Relaxed point defects in CaGa2O4 (P21/c)

Each is one defect in a periodic cell, named by the atoms that it adds and removes. Nearby atoms may have rearranged, and its site needn't be the most stable one. Unless it was free, the lattice is the bulk crystal's, which may come from another functional.

Ga in place of one O atom (Ca16Ga33O63, charge +1), loosely relaxed in r2SCAN:
112
Lattice="7.9676 -8.8062 -0.0122 -7.9676 -8.8062 0.0122 -7.0864 0 -10.5387" pbc="T T T"
O -3.122 -9.903 -10.218
O -5.385 -8.319 -10.115
O -5.086 -5.273 -10.057
O -4.995 -13.962 -10.049
O -11.463 -10.447 -9.963
O -13.532 -8.148 -10.029
O -6.246 -2.271 -9.747
Ga -10.035 -9.413 -9.539
Ga -4.766 -10.009 -9.372
Ga -1.473 -9.604 -9.445
Ga -13.043 -9.763 -9.257
Ca -7.045 -6.806 -9.334
Ca -7.12 -15.415 -9.198
Ga -9.03 -12.579 -9.191
Ga -9.113 -3.881 -9.162
Ga -5.49 -12.407 -9.082
Ga -5.858 -3.922 -9.067
Ca -3.476 -6.841 -8.991
Ga -7.446 -9.967 -8.941
Ca -11.578 -6.702 -8.885
O -7.293 -12.984 -8.666
O -7.514 -4.627 -8.601
O -1.353 -7.995 -8.505
O -9.177 -10.845 -8.404
O -9.437 -8.032 -8.449
O -1.23 -11.034 -8.304
O -2.097 -5.021 -8.344
O -2.321 -13.759 -8.232
O -4.312 -9.376 -7.639
O -12.302 -9.269 -7.611
O -5.533 -15.42 -7.478
O -5.551 -6.721 -7.539
O -5.137 -3.657 -7.363
O -5.058 -12.434 -7.223
O -7.182 -9.259 -6.996
O 0.87 -9.149 -7.044
Ca -3.086 -11.116 -6.758
Ga -0.765 -8.333 -6.769
Ca -3.134 -2.288 -6.83
Ca 0.546 -11.399 -6.66
Ga -8.835 -8.356 -6.704
Ga -5.519 -8.377 -6.683
Ga 2.435 -8.272 -6.633
Ga -1.749 -5.409 -6.568
Ga -1.756 -14.201 -6.516
Ga -5.067 -5.288 -6.466
Ga -4.989 -14.059 -6.355
Ca -7.258 -11.691 -6.404
O -8.518 -6.692 -6.009
O -0.536 -6.668 -6.011
O -3.4 -5.911 -5.954
O -3.368 -14.702 -5.761
O -1.216 -12.588 -5.753
O -1.257 -3.781 -5.806
O -9.792 -9.521 -5.683
O -1.732 -9.505 -5.726
O -5.355 -8.128 -4.873
O -5.989 -13.787 -4.811
O 2.574 -8.023 -4.822
O -5.883 -5.058 -4.811
O -3.719 -2.939 -4.717
O -3.717 -11.755 -4.625
O 1.417 -10.977 -4.515
O -6.549 -11.001 -4.365
Ga -2.081 -3.576 -4.155
Ga -2.056 -12.387 -4.117
Ga -5.338 -3.453 -4.014
Ga -5.326 -12.29 -3.926
Ga -9.524 -9.33 -3.887
Ga -1.597 -9.31 -3.923
Ca -7.643 -6.286 -3.882
Ca 0.324 -6.334 -3.863
Ga -6.257 -9.29 -3.782
Ga 1.716 -9.294 -3.831
Ca -4.003 -6.467 -3.813
Ca -3.951 -15.302 -3.617
O -7.912 -8.537 -3.444
O 0.033 -8.636 -3.339
O -1.853 -13.986 -3.202
O -1.946 -5.186 -3.242
O -1.551 -2.195 -3.051
O -1.622 -10.956 -3.029
O -2.769 -8.204 -3.005
O 5.246 -8.298 -2.937
O -4.762 -3.876 -2.296
O -4.774 -12.792 -2.234
O 2.016 -6.674 -2.242
O -5.826 -6.562 -2.198
O 2.412 -9.631 -2.129
O -5.626 -9.59 -2.044
O 0.398 -4.228 -1.871
O 0.438 -12.852 -1.8
Ca 4.479 -10.851 -1.654
Ca -3.581 -10.946 -1.557
Ca 0.109 -10.547 -1.562
Ga -1.22 -13.632 -1.478
Ga -1.305 -4.861 -1.512
Ca 0.161 -1.92 -1.429
Ga 2.02 -13.704 -1.336
Ga -2.245 -7.854 -1.28
Ga 1.981 -5.045 -1.348
Ga 5.852 -7.804 -1.239
Ga 2.647 -8.064 -1.141
Ga -5.518 -8.001 -1.087
O -0.901 -15.298 -0.792
O -1.11 -6.532 -0.771
O 4.213 -7.175 -0.653
O -2.159 -12.447 -0.455
O -1.787 -9.493 -0.51
O 6.497 -9.387 -0.519
O -2.171 -3.651 -0.441
O -3.835 -7.728 -0.299

Ga in place of one O atom (Ca16Ga33O63, charge +3), loosely relaxed in r2SCAN:
112
Lattice="7.9676 -8.8062 -0.0122 -7.9676 -8.8062 0.0122 -7.0864 0 -10.5387" pbc="T T T"
O -4.694 -13.932 -10.101
O -3.311 -10.321 -10.063
O -5.085 -5.157 -10.074
O -13.327 -8.155 -10.007
O -5.383 -8.101 -10.048
O -6.117 -2.192 -9.767
O -11.239 -10.565 -9.641
Ga -9.849 -9.4 -9.482
Ga -1.699 -9.637 -9.432
Ca -7.383 -16.06 -9.334
Ga -4.843 -9.754 -9.296
Ga -9.044 -12.688 -9.244
Ga -7.18 -10.134 -9.211
Ga -12.885 -9.758 -9.174
Ca -7.1 -6.723 -9.213
Ga -9.12 -3.843 -9.167
O -7.535 -13.715 -8.975
Ca -3.543 -6.646 -9.033
Ga -5.859 -3.847 -9.035
Ca -11.443 -6.764 -8.846
Ga -5.775 -13.486 -8.723
O -7.515 -4.547 -8.575
O -8.736 -10.941 -8.503
O -1.587 -8.014 -8.515
O -9.444 -7.976 -8.398
O -1.199 -10.994 -8.295
O -2.315 -4.783 -8.265
O -2.311 -13.704 -8.188
O -5.473 -15.13 -7.56
O -4.255 -9.324 -7.581
O -12.3 -9.138 -7.514
O -5.498 -6.609 -7.535
O -7.075 -9.07 -7.424
O -5.266 -12.387 -7.335
O 0.826 -8.89 -7.313
O -5.181 -3.552 -7.316
Ca -3.086 -11.173 -6.879
Ca -3.126 -2.295 -6.89
Ga -0.879 -8.301 -6.808
Ga -8.707 -8.317 -6.744
Ga -5.466 -8.265 -6.698
Ga 2.374 -8.046 -6.719
Ca 0.5 -11.27 -6.644
Ga -1.786 -5.351 -6.565
Ga -1.681 -14.211 -6.503
Ca -7.433 -11.361 -6.371
Ga -5.065 -5.19 -6.428
Ga -4.811 -13.833 -6.188
O -8.421 -6.685 -5.988
O -0.641 -6.669 -6.021
O -3.31 -14.855 -5.857
O -3.415 -5.837 -5.9
O -1.252 -3.753 -5.791
O -1.181 -12.595 -5.723
O -9.41 -9.675 -5.742
O -1.664 -9.589 -5.749
O -3.827 -12.204 -4.927
O -5.386 -8.089 -4.877
O 2.405 -7.91 -4.887
O -6.005 -13.817 -4.773
O -5.88 -5.027 -4.772
O -3.726 -2.856 -4.747
O -6.477 -10.912 -4.411
O 1.35 -10.946 -4.426
Ga -2.113 -3.56 -4.156
Ga -2.147 -12.47 -4.15
Ga -5.33 -3.414 -4.036
Ga -5.41 -12.29 -3.905
Ga -9.446 -9.362 -3.916
Ga -1.625 -9.334 -3.946
Ca 0.305 -6.329 -3.927
Ga 1.712 -9.233 -3.846
Ca -3.939 -6.482 -3.801
Ca -7.605 -6.265 -3.817
Ca -3.975 -15.331 -3.682
Ga -6.219 -9.239 -3.716
O -0.007 -8.685 -3.3
O -7.888 -8.544 -3.332
O -1.923 -14.037 -3.199
O -1.967 -5.17 -3.237
O -1.836 -10.99 -3.072
O 5.214 -8.36 -3.059
O -1.559 -2.194 -3.041
O -2.701 -8.245 -2.905
O 1.992 -6.588 -2.273
O -4.785 -3.806 -2.307
O -4.784 -12.715 -2.233
O 2.383 -9.564 -2.127
O -5.642 -6.609 -2.149
O -5.552 -9.628 -2.012
O 0.452 -13.064 -1.915
Ca 0.187 -10.78 -1.886
O 0.39 -4.143 -1.931
Ca 4.447 -10.845 -1.645
Ga -1.233 -13.739 -1.481
Ga -1.288 -4.822 -1.532
Ga 2.094 -13.731 -1.352
Ca -3.639 -10.987 -1.416
Ga 5.757 -7.868 -1.354
Ga 1.935 -4.968 -1.359
Ca 0.1 -1.877 -1.369
Ga 2.508 -7.975 -1.171
Ga -1.98 -7.918 -1.245
Ga -5.326 -8.053 -1.068
O -0.947 -15.437 -0.891
O -1.04 -6.47 -0.736
O 4.157 -7.318 -0.634
O -2.096 -12.448 -0.509
O 6.354 -9.388 -0.452
O -2.117 -3.602 -0.444
O -3.6 -8.048 -0.266
O -1.255 -9.416 -0.184

Ga in place of one O atom (Ca16Ga33O63, charge +5), loosely relaxed in r2SCAN:
112
Lattice="7.9676 -8.8062 -0.0122 -7.9676 -8.8062 0.0122 -7.0864 0 -10.5387" pbc="T T T"
O -4.955 -13.919 -10.173
O -5.475 -8.228 -10.063
O -5.021 -5.186 -10.133
O -13.244 -8.112 -9.955
O -3.299 -10.358 -9.899
O -6.033 -2.207 -9.85
O -6.19 -11.093 -9.692
O -11.167 -10.435 -9.68
Ca -7.363 -16.243 -9.413
Ga -9.505 -9.669 -9.351
Ga -1.703 -9.592 -9.398
Ga -12.816 -9.763 -9.21
Ga -4.942 -9.796 -9.231
Ca -7.175 -6.902 -9.212
Ga -9.063 -3.79 -9.174
Ga -5.774 -12.753 -9.067
Ga -5.826 -3.88 -9.12
Ga -8.971 -12.766 -9.046
Ca -11.41 -6.697 -9.028
Ca -3.584 -6.715 -8.987
O -7.484 -4.559 -8.585
O -9.494 -8.021 -8.495
O -1.573 -8.01 -8.398
O -7.362 -13.692 -8.255
O -2.312 -13.66 -8.289
O -8.915 -11.08 -8.276
O -1.107 -10.96 -8.275
O -2.318 -4.881 -8.159
O -5.541 -6.56 -7.611
O -12.29 -9.319 -7.46
O -4.415 -9.321 -7.501
O -5.151 -12.305 -7.384
O -5.109 -3.576 -7.427
O 0.894 -8.85 -7.305
O -7.136 -8.812 -7.288
Ca -3.037 -2.373 -7.082
Ca -3.004 -10.978 -6.88
Ga -0.791 -8.352 -6.759
Ga -8.828 -8.266 -6.769
Ca 0.527 -11.576 -6.673
Ca -7.304 -10.915 -6.66
Ga -1.768 -14.193 -6.603
Ga -5.532 -8.138 -6.626
Ga -5.13 -5.181 -6.49
Ga -7.452 -13.953 -6.374
Ga -2.088 -5.401 -6.418
Ga 2.391 -8.981 -6.253
Ga -4.558 -13.479 -6.155
O -3.49 -14.91 -6.137
O -0.603 -6.599 -5.999
O -8.627 -6.657 -5.944
O -3.602 -6.108 -5.859
O -1.35 -12.587 -5.751
O -0.884 -3.986 -5.8
O -9.481 -9.662 -5.741
O -1.577 -9.576 -5.666
O -6.137 -13.778 -5.087
O -3.454 -3.347 -5.057
O 1.997 -10.611 -4.972
O -6.113 -4.757 -4.982
O -3.925 -12.22 -4.903
O -5.531 -7.918 -4.798
O 2.341 -7.946 -4.752
O -6.543 -10.848 -4.469
Ga -5.125 -3.369 -4.252
Ga -1.868 -3.592 -4.154
Ga -2.205 -12.494 -4.11
Ga -5.585 -12.243 -3.888
Ga -9.473 -9.343 -3.922
Ca -7.615 -6.263 -3.905
Ca -3.978 -15.42 -3.79
Ga -1.613 -9.432 -3.843
Ga -6.261 -9.184 -3.692
Ga 1.766 -9.31 -3.629
Ca -3.985 -6.413 -3.64
Ca 0.079 -6.643 -3.446
O -2.005 -14.074 -3.194
O -7.947 -8.567 -3.236
O -1.882 -5.189 -3.236
O 0.042 -8.96 -3.135
O -2.531 -8.056 -3.078
O -1.955 -11.053 -3.018
O 5.191 -8.355 -3.024
O -1.628 -2.18 -3.041
O -4.769 -3.821 -2.487
O -4.782 -12.766 -2.346
O 2.09 -6.676 -2.26
O -5.929 -6.523 -2.257
O 0.458 -4.193 -2.058
O 0.375 -12.912 -1.991
O 2.459 -9.686 -1.988
O -5.505 -9.534 -2.012
Ga -1.234 -13.709 -1.518
Ga 1.991 -13.641 -1.475
Ca 4.418 -10.933 -1.518
Ga -1.22 -4.84 -1.509
Ga 1.99 -5.017 -1.398
Ca 0.087 -1.86 -1.373
Ca -3.623 -11.026 -1.312
Ca 0.022 -10.698 -1.293
Ga 5.785 -7.854 -1.34
Ga -2.177 -7.825 -1.268
Ga 2.563 -8.051 -1.089
Ga -5.424 -7.895 -1.122
O -0.863 -6.561 -0.936
O -0.981 -15.368 -0.818
O -3.771 -7.225 -0.62
O -1.749 -9.462 -0.514
O 4.199 -7.482 -0.482
O -2.006 -3.578 -0.459
O -1.967 -12.525 -0.309
O 6.471 -9.293 -0.339

Ga in place of one O atom (Ca16Ga33O63, charge -1), loosely relaxed in r2SCAN:
112
Lattice="7.9676 -8.8062 -0.0122 -7.9676 -8.8062 0.0122 -7.0864 0 -10.5387" pbc="T T T"
O -3.122 -9.953 -10.16
O -5.16 -7.857 -10.086
O -4.818 -5.026 -10.111
O -5.138 -13.962 -10.013
O -11.074 -10.229 -9.983
O -13.263 -8.181 -10.038
O -5.993 -2.226 -9.843
Ga -9.296 -9.768 -9.497
Ga -1.463 -9.603 -9.444
Ga -12.7 -9.802 -9.296
Ga -4.718 -9.579 -9.311
Ca -7.148 -6.979 -9.3
Ca -7.076 -15.756 -9.211
Ga -6.893 -10.378 -9.214
Ga -9.089 -3.908 -9.161
Ca -11.465 -6.723 -9.104
Ca -3.458 -6.681 -9.084
Ga -5.823 -3.889 -9.085
Ga -9.131 -12.777 -9.023
Ga -6.07 -12.663 -8.972
O -7.467 -4.71 -8.871
O -9.368 -8.099 -8.54
O -1.35 -7.979 -8.534
O -7.623 -13.682 -8.398
O -1.161 -11.052 -8.326
O -2.271 -13.808 -8.231
O -9.251 -11.157 -8.098
O -2.453 -4.928 -8.097
O -5.343 -15.512 -7.541
O -12.293 -9.468 -7.521
O -4.06 -9.13 -7.547
O -5.585 -6.657 -7.524
O -5.155 -12.49 -7.28
O -5.308 -3.629 -7.3
O -7.019 -9.308 -7.147
O 0.881 -9.031 -7.145
Ca -3.14 -11.168 -6.882
Ga -8.733 -8.494 -6.837
Ga -0.798 -8.339 -6.79
Ca -3.148 -2.446 -6.781
Ga -5.46 -8.316 -6.672
Ga 2.517 -8.329 -6.661
Ca 0.497 -11.272 -6.567
Ga -1.746 -14.289 -6.515
Ga -5 -14.101 -6.406
Ca -7.48 -11.589 -6.429
Ga -1.877 -5.452 -6.425
Ga -5.166 -5.258 -6.402
O -8.55 -6.833 -6.037
O -0.736 -6.767 -5.871
O -1.145 -12.692 -5.762
O -1.556 -9.702 -5.796
O -3.362 -14.611 -5.698
O -9.566 -9.686 -5.708
O -3.535 -5.761 -5.699
O -1.253 -3.905 -5.603
O -6.006 -13.836 -4.851
O 2.67 -8.059 -4.852
O -5.468 -8.026 -4.854
O -3.706 -11.759 -4.759
O -6.036 -5.002 -4.771
O -3.767 -2.876 -4.583
O -6.539 -10.991 -4.414
O 1.385 -10.925 -4.442
Ga -2.071 -12.42 -4.179
Ga -5.313 -12.303 -4.057
Ga -1.574 -9.327 -3.998
Ga -2.153 -3.603 -4.036
Ga -5.41 -3.447 -3.969
Ga -9.481 -9.394 -3.909
Ca -7.719 -6.362 -3.905
Ga -6.227 -9.301 -3.796
Ga 1.749 -9.232 -3.819
Ca 0.228 -6.268 -3.823
Ca -3.94 -15.268 -3.61
Ca -4.098 -6.388 -3.615
O 0.049 -8.613 -3.386
O -7.893 -8.643 -3.32
O -1.883 -13.976 -3.172
O -2.715 -8.131 -3.218
O -1.641 -10.981 -3.108
O -2.014 -5.186 -3.105
O 5.309 -8.286 -3.021
O -1.583 -2.202 -2.974
O -4.767 -12.747 -2.351
O 2.02 -6.567 -2.305
O -6.099 -6.53 -2.227
O -4.865 -3.896 -2.246
O -5.518 -9.557 -2.081
O 2.433 -9.529 -2.099
O 0.38 -4.177 -1.834
O 0.337 -12.781 -1.744
Ca 0.083 -10.5 -1.666
Ca 4.415 -10.891 -1.624
Ca -3.541 -10.968 -1.522
Ga -1.271 -13.647 -1.419
Ga -2.264 -7.798 -1.436
Ga -1.286 -4.878 -1.412
Ga 2.007 -4.943 -1.373
Ca 0.217 -1.863 -1.45
Ga 1.874 -13.705 -1.293
Ga 5.922 -7.819 -1.316
Ga -5.48 -7.931 -1.186
Ga 2.678 -7.914 -1.203
O -0.841 -15.332 -0.813
O -1.846 -9.461 -0.837
O -3.853 -7.122 -0.793
O 4.305 -7.12 -0.78
O -0.995 -6.598 -0.84
O 6.549 -9.365 -0.489
O -2.246 -3.673 -0.422
O -2.282 -12.605 -0.308

Ga in place of one O atom (Ca16Ga33O63, charge -3), loosely relaxed in r2SCAN:
112
Lattice="7.9676 -8.8062 -0.0122 -7.9676 -8.8062 0.0122 -7.0864 0 -10.5387" pbc="T T T"
O -4.915 -5.112 -10.19
O -4.876 -13.944 -10.133
O -13.502 -8.244 -10.14
O -5.608 -8.185 -10.052
O -11.252 -10.265 -9.954
O -3.38 -10.369 -9.77
O -6.18 -11.028 -9.725
O -6.148 -2.135 -9.539
Ga -9.599 -9.616 -9.42
Ga -1.761 -9.586 -9.35
Ga -9.082 -12.671 -9.167
Ga -12.811 -9.721 -9.16
Ga -5.009 -9.715 -9.193
Ga -9.101 -3.816 -9.186
Ca -7.229 -15.711 -9.052
Ga -5.802 -12.728 -9.134
Ca -7.27 -6.853 -9.119
Ga -5.798 -3.907 -9.146
Ca -11.433 -6.644 -8.901
Ca -3.619 -6.716 -8.815
O -7.461 -13.433 -8.687
O -7.482 -4.549 -8.668
O -9.476 -8.012 -8.488
O -1.485 -8.006 -8.432
O -9.123 -11.011 -8.295
O -1.148 -10.978 -8.28
O -2.28 -4.933 -8.258
O -2.268 -13.666 -8.182
O -5.438 -15.404 -7.568
O -12.254 -9.29 -7.465
O -4.386 -9.204 -7.515
O -5.617 -6.552 -7.499
O -5.082 -12.429 -7.448
O -5.087 -3.627 -7.423
O -7.156 -9.056 -7.244
O 0.871 -8.994 -7.119
Ca 0.687 -11.354 -6.786
Ca -3.168 -11.1 -6.846
Ga -8.806 -8.351 -6.773
Ca -7.311 -11.383 -6.732
Ga -0.825 -8.345 -6.715
Ca -3.022 -2.369 -6.742
Ga -5.638 -8.195 -6.58
Ga 2.478 -8.191 -6.596
Ga -1.651 -14.162 -6.505
Ga -1.779 -5.396 -6.508
Ga -4.803 -13.98 -6.45
Ga -4.897 -5.172 -6.395
O -8.418 -6.685 -6.108
O -3.373 -6.277 -6.135
O -3.256 -14.924 -5.989
O -0.526 -6.671 -6.041
O -1.148 -3.788 -5.849
O -1.025 -12.598 -5.722
O -9.677 -9.499 -5.674
O -1.766 -9.546 -5.694
O -3.64 -3.792 -5.069
O -3.693 -12.315 -4.961
O -5.953 -10.789 -4.974
O -5.836 -13.971 -4.948
O -5.7 -7.972 -4.755
O 2.588 -8.008 -4.781
O -5.941 -5.069 -4.838
O 1.751 -10.9 -4.69
Ga -2.042 -12.459 -4.159
Ga -5.184 -3.504 -4.117
Ga -5.465 -12.369 -3.993
Ca -7.543 -6.463 -3.989
Ga -1.824 -3.685 -4.031
Ga -1.581 -9.344 -3.883
Ca -3.986 -6.502 -3.869
Ca 0.427 -6.327 -3.946
Ga -6.342 -9.474 -3.765
Ga -9.696 -9.322 -3.826
Ga 1.79 -9.312 -3.768
Ca -3.966 -15.081 -3.737
O 0.068 -8.689 -3.391
O -2.569 -2.058 -3.369
O -1.706 -14.041 -3.232
O -8.007 -8.74 -3.247
O -2.126 -5.382 -3.158
O -1.716 -11.012 -3.054
O -2.749 -8.256 -2.973
O 5.244 -8.018 -2.972
Ga 0.356 -3.355 -2.656
O -4.425 -12.917 -2.414
O 2.103 -6.593 -2.268
O -4.859 -3.774 -2.339
O -5.905 -6.529 -2.245
O -5.476 -9.483 -2.085
O 2.322 -9.588 -1.995
O 0.397 -12.872 -1.673
Ga -1.238 -13.69 -1.464
Ca -3.598 -10.962 -1.538
Ga -1.216 -4.791 -1.531
Ga 1.94 -4.801 -1.527
Ga 2.017 -13.691 -1.404
Ca 4.327 -10.953 -1.4
Ca 0.092 -10.616 -1.343
Ga -2.177 -7.754 -1.273
Ga 5.639 -7.774 -1.204
Ga -5.363 -7.903 -1.14
Ga 2.423 -7.938 -1.093
Ca 0.295 -1.098 -0.977
O -0.987 -6.497 -0.72
O -1.09 -15.338 -0.636
O -1.674 -9.409 -0.515
O 6.139 -9.431 -0.476
O -2.143 -12.451 -0.436
O -3.781 -7.355 -0.441
O -2.427 -3.854 -0.402
O 4.056 -7.537 -0.324

Ga in place of one O atom (Ca16Ga33O63, charge +2, atomic moments summing to 0.8 μB), loosely relaxed in r2SCAN:
112
Lattice="7.9676 -8.8062 -0.0122 -7.9676 -8.8062 0.0122 -7.0864 0 -10.5387" pbc="T T T"
O -3.193 -10.025 -10.164
O -4.97 -13.945 -10.072
O -5.606 -8.424 -10.085
O -5.118 -5.266 -10.06
O -13.453 -8.175 -10.048
O -11.378 -10.524 -9.902
O -6.21 -2.266 -9.768
Ga -10.019 -9.382 -9.498
Ga -1.543 -9.602 -9.415
Ga -4.796 -10.02 -9.32
Ga -12.984 -9.793 -9.253
Ca -7.135 -15.523 -9.192
Ga -9.026 -12.559 -9.222
Ga -7.388 -9.951 -9.188
Ca -7.124 -6.723 -9.211
Ga -9.114 -3.846 -9.147
Ga -5.595 -12.5 -9.048
Ca -3.461 -6.715 -8.966
Ga -5.849 -3.905 -9.048
Ca -11.562 -6.677 -8.917
O -7.344 -13.127 -8.683
O -1.408 -7.983 -8.497
O -7.516 -4.558 -8.534
O -9.028 -10.809 -8.442
O -9.539 -7.954 -8.418
O -1.235 -11.008 -8.271
O -2.17 -4.885 -8.317
O -2.321 -13.734 -8.226
O -4.318 -9.395 -7.622
O -12.283 -9.298 -7.599
O -5.49 -6.66 -7.561
O -5.495 -15.431 -7.501
O -7.16 -9.069 -7.357
O -5.114 -3.625 -7.352
O -5.114 -12.413 -7.22
O 0.864 -9.129 -7.067
Ca -3.095 -2.32 -6.861
Ga -0.781 -8.328 -6.77
Ca -3.096 -11.133 -6.728
Ga -8.829 -8.318 -6.749
Ga -5.499 -8.319 -6.729
Ca 0.536 -11.39 -6.638
Ga 2.445 -8.281 -6.649
Ga -1.725 -5.383 -6.57
Ga -1.762 -14.182 -6.507
Ca -7.352 -11.536 -6.493
Ga -5.017 -5.248 -6.451
Ga -5.021 -14.054 -6.363
O -0.512 -6.652 -6.053
O -8.512 -6.674 -6.007
O -3.363 -5.929 -5.962
O -1.241 -3.765 -5.801
O -3.382 -14.64 -5.748
O -1.229 -12.576 -5.722
O -9.614 -9.581 -5.698
O -1.751 -9.485 -5.715
O -5.396 -8.127 -4.911
O -5.978 -13.827 -4.791
O 2.591 -8.041 -4.838
O -5.842 -5.065 -4.799
O -3.716 -2.937 -4.749
O -3.749 -11.715 -4.594
O -6.565 -10.982 -4.45
O 1.385 -10.993 -4.44
Ga -2.076 -3.557 -4.156
Ga -2.112 -12.412 -4.104
Ga -5.318 -3.454 -4.011
Ga -5.373 -12.288 -3.95
Ga -9.494 -9.307 -3.881
Ga -1.592 -9.331 -3.915
Ca -7.617 -6.266 -3.88
Ca 0.303 -6.32 -3.889
Ga -6.256 -9.301 -3.792
Ga 1.729 -9.284 -3.83
Ca -3.951 -6.524 -3.83
Ca -3.999 -15.293 -3.623
O -7.889 -8.526 -3.394
O 0.035 -8.646 -3.342
O -1.916 -14.01 -3.193
O -1.956 -5.178 -3.244
O -1.648 -10.971 -3.012
O 5.237 -8.284 -2.958
O -1.568 -2.174 -3.048
O -2.713 -8.249 -2.904
O -4.809 -12.815 -2.254
O -4.763 -3.841 -2.28
O 1.942 -6.68 -2.224
O -5.709 -6.609 -2.182
O -5.597 -9.644 -2.069
O 2.392 -9.628 -2.111
O 0.45 -13.018 -1.924
O 0.376 -4.185 -1.9
Ca 0.208 -10.72 -1.76
Ca -3.625 -11.003 -1.564
Ca 4.478 -10.83 -1.646
Ga -1.236 -13.678 -1.49
Ga -1.315 -4.828 -1.518
Ga 2.062 -13.745 -1.361
Ga 1.923 -5.037 -1.352
Ca 0.111 -1.89 -1.4
Ga -2.096 -7.878 -1.219
Ga 5.751 -7.818 -1.227
Ga -5.431 -8.071 -1.103
Ga 2.49 -8.067 -1.103
O -1.028 -15.315 -0.717
O -1.099 -6.466 -0.707
O 4.092 -7.275 -0.59
O -2.071 -12.389 -0.494
O 6.399 -9.398 -0.503
O -2.148 -3.614 -0.427
O -3.73 -7.915 -0.274
O -1.437 -9.39 -0.235

Ga in place of one O atom (Ca16Ga33O63, charge +4, atomic moments summing to 0.7 μB), relaxed in r2SCAN:
112
Lattice="7.9676 -8.8062 -0.0122 -7.9676 -8.8062 0.0122 -7.0864 0 -10.5387" pbc="T T T"
O -4.898 -13.878 -10.188
O -5.012 -5.184 -10.104
O -5.472 -8.213 -10.05
O -3.3 -10.321 -9.944
O -13.285 -8.079 -9.949
O -6.037 -2.19 -9.835
O -6.178 -11.088 -9.724
O -11.182 -10.384 -9.674
Ca -7.375 -16.123 -9.384
Ga -1.694 -9.607 -9.407
Ga -9.505 -9.642 -9.346
Ga -4.94 -9.799 -9.242
Ga -12.839 -9.725 -9.202
Ca -7.174 -6.885 -9.205
Ga -9.079 -3.817 -9.174
Ga -5.811 -12.763 -9.082
Ga -8.996 -12.744 -9.094
Ga -5.821 -3.866 -9.116
Ca -11.433 -6.688 -8.987
Ca -3.58 -6.724 -8.974
O -7.479 -4.549 -8.595
O -7.428 -13.679 -8.474
O -9.47 -8.005 -8.477
O -1.55 -8.018 -8.421
O -2.306 -13.68 -8.262
O -8.936 -11.066 -8.287
O -1.146 -10.984 -8.28
O -2.338 -4.859 -8.182
O -5.543 -6.574 -7.596
O -12.307 -9.278 -7.455
O -4.379 -9.316 -7.523
O -5.171 -12.305 -7.385
O -5.114 -3.568 -7.417
O 0.844 -8.997 -7.263
O -7.116 -8.87 -7.248
Ca -3.05 -2.356 -7.102
Ca -3.054 -11.054 -6.881
Ga -0.831 -8.405 -6.758
Ga -8.797 -8.281 -6.756
Ca 0.517 -11.553 -6.69
Ga -1.797 -14.202 -6.561
Ca -7.329 -11.004 -6.638
Ga -5.516 -8.167 -6.627
Ga -2.003 -5.399 -6.459
Ga -5.091 -5.187 -6.499
Ga -7.266 -14.169 -6.44
Ga 2.366 -8.969 -6.246
O -3.499 -14.904 -6.09
Ga -4.708 -13.564 -6.141
O -0.617 -6.675 -5.997
O -8.617 -6.662 -5.941
O -3.542 -6.086 -5.897
O -0.763 -4.075 -5.813
O -1.328 -12.597 -5.732
O -9.495 -9.67 -5.746
O -1.657 -9.603 -5.668
O -3.394 -3.338 -5.068
O 2.023 -10.617 -4.961
O -6.044 -4.779 -4.967
O -3.946 -12.261 -4.925
O -6.146 -13.813 -4.829
O -5.491 -7.921 -4.801
O 2.308 -7.94 -4.738
O -6.525 -10.837 -4.45
Ga -5.07 -3.365 -4.268
Ga -1.782 -3.61 -4.199
Ga -2.239 -12.494 -4.118
Ga -5.569 -12.242 -3.857
Ga -9.473 -9.343 -3.928
Ca -7.607 -6.229 -3.906
Ca -3.998 -15.405 -3.773
Ga -1.642 -9.424 -3.848
Ga -6.26 -9.166 -3.698
Ca -3.967 -6.398 -3.681
Ga 1.748 -9.32 -3.623
Ca 0.157 -6.595 -3.518
O -7.95 -8.531 -3.276
O -2.014 -14.072 -3.197
O 0.019 -8.94 -3.161
O -1.839 -5.194 -3.246
O -2.594 -8.086 -3.053
O -1.581 -2.195 -3.067
O -1.97 -11.051 -3.028
O 5.176 -8.376 -3.026
O -4.751 -3.796 -2.494
O -4.779 -12.705 -2.279
O -5.9 -6.499 -2.267
O 2.085 -6.653 -2.234
O 0.373 -12.917 -1.988
O 2.444 -9.672 -1.981
O -5.545 -9.505 -1.995
O 0.457 -4.157 -1.978
Ga -1.252 -13.699 -1.52
Ga 2.01 -13.615 -1.479
Ca 4.446 -10.911 -1.541
Ga -1.219 -4.84 -1.506
Ga 2.001 -4.994 -1.37
Ca 0.115 -1.844 -1.377
Ca -3.627 -10.964 -1.317
Ca 0 -10.7 -1.298
Ga 5.775 -7.853 -1.345
Ga -2.184 -7.811 -1.265
Ga 2.558 -8.039 -1.08
Ga -5.434 -7.865 -1.11
O -0.881 -6.553 -0.902
O -0.987 -15.368 -0.835
O -3.775 -7.257 -0.565
O -1.743 -9.447 -0.507
O 4.193 -7.433 -0.502
O -2.053 -3.604 -0.456
O -2.017 -12.49 -0.361
O 6.439 -9.322 -0.38
